Relaxed surfaces of Y3Zr2Sb3 (P63/mcm)

Miller indices refer to the conventional cell with roughly a = 8.8 Å, c = 6.0 Å. A slab's termination, or an adsorbate's site, needn't be the most stable one. Unless it was free, the lattice is the bulk crystal's, which may come from another functional.

A (10-10) slab (12 Sb, 12 Y and 8 Zr atoms), relaxed in r2SCAN:
32
Lattice="6.0101 0 0 0 8.8131 0 0 0 28.9021" pbc="T T F"
Sb 1.503 2.521 7.533
Sb 4.508 6.292 7.533
Zr 0 0 8.214
Zr 3.005 0 8.214
Y 4.508 3.274 8.527
Y 1.503 5.54 8.527
Sb 4.508 0.995 10.64
Y 1.503 2.201 10.621
Y 4.508 6.612 10.621
Sb 1.503 7.818 10.64
Y 4.508 3.3 12.576
Y 1.503 5.513 12.576
Zr 0 0 13.18
Zr 3.005 0 13.18
Sb 1.503 2.681 13.615
Sb 4.508 6.132 13.615
Sb 4.508 1.726 15.287
Sb 1.503 7.087 15.287
Zr 0 4.407 15.722
Zr 3.005 4.407 15.722
Y 1.503 1.106 16.326
Y 4.508 7.707 16.326
Y 4.508 2.206 18.281
Sb 1.503 3.412 18.262
Sb 4.508 5.401 18.262
Y 1.503 6.607 18.281
Y 1.503 1.133 20.375
Y 4.508 7.68 20.375
Zr 0 4.407 20.689
Zr 3.005 4.407 20.689
Sb 4.508 1.886 21.369
Sb 1.503 6.927 21.369

A (10-10) slab with O added as an adsorbate (1 O, 12 Sb, 12 Y and 8 Zr atoms), relaxed in r2SCAN with the first 16 atoms held:
33
Lattice="6.0101 0 0 0 8.8131 0 0 0 28.9021" pbc="T T F"
Sb 1.503 2.521 6.283
Sb 4.508 6.292 6.283
Zr 0 0 6.964
Zr 3.005 0 6.964
Y 4.508 3.274 7.277
Y 1.503 5.54 7.277
Sb 4.508 0.995 9.39
Y 1.503 2.201 9.371
Y 4.508 6.612 9.371
Sb 1.503 7.818 9.39
Y 4.508 3.3 11.326
Y 1.503 5.513 11.326
Zr 0 0 11.93
Zr 3.005 0 11.93
Sb 1.503 2.681 12.365
Sb 4.508 6.132 12.365
Sb 4.508 1.725 14.037
Sb 1.503 7.083 14.026
Zr 3.007 4.41 14.483
Zr 6.008 4.41 14.483
Y 1.503 1.097 15.067
Y 4.508 7.705 15.07
Y 4.508 2.192 17.04
Sb 1.503 3.423 16.98
Sb 4.508 5.409 17.041
Y 1.503 6.651 17.005
Y 4.508 7.687 19.16
Y 1.503 1.244 19.298
Zr 0.032 4.388 19.474
Zr 2.973 4.388 19.474
Sb 4.508 1.788 20.086
Sb 1.503 6.924 20.073
O 1.503 3.16 20.279
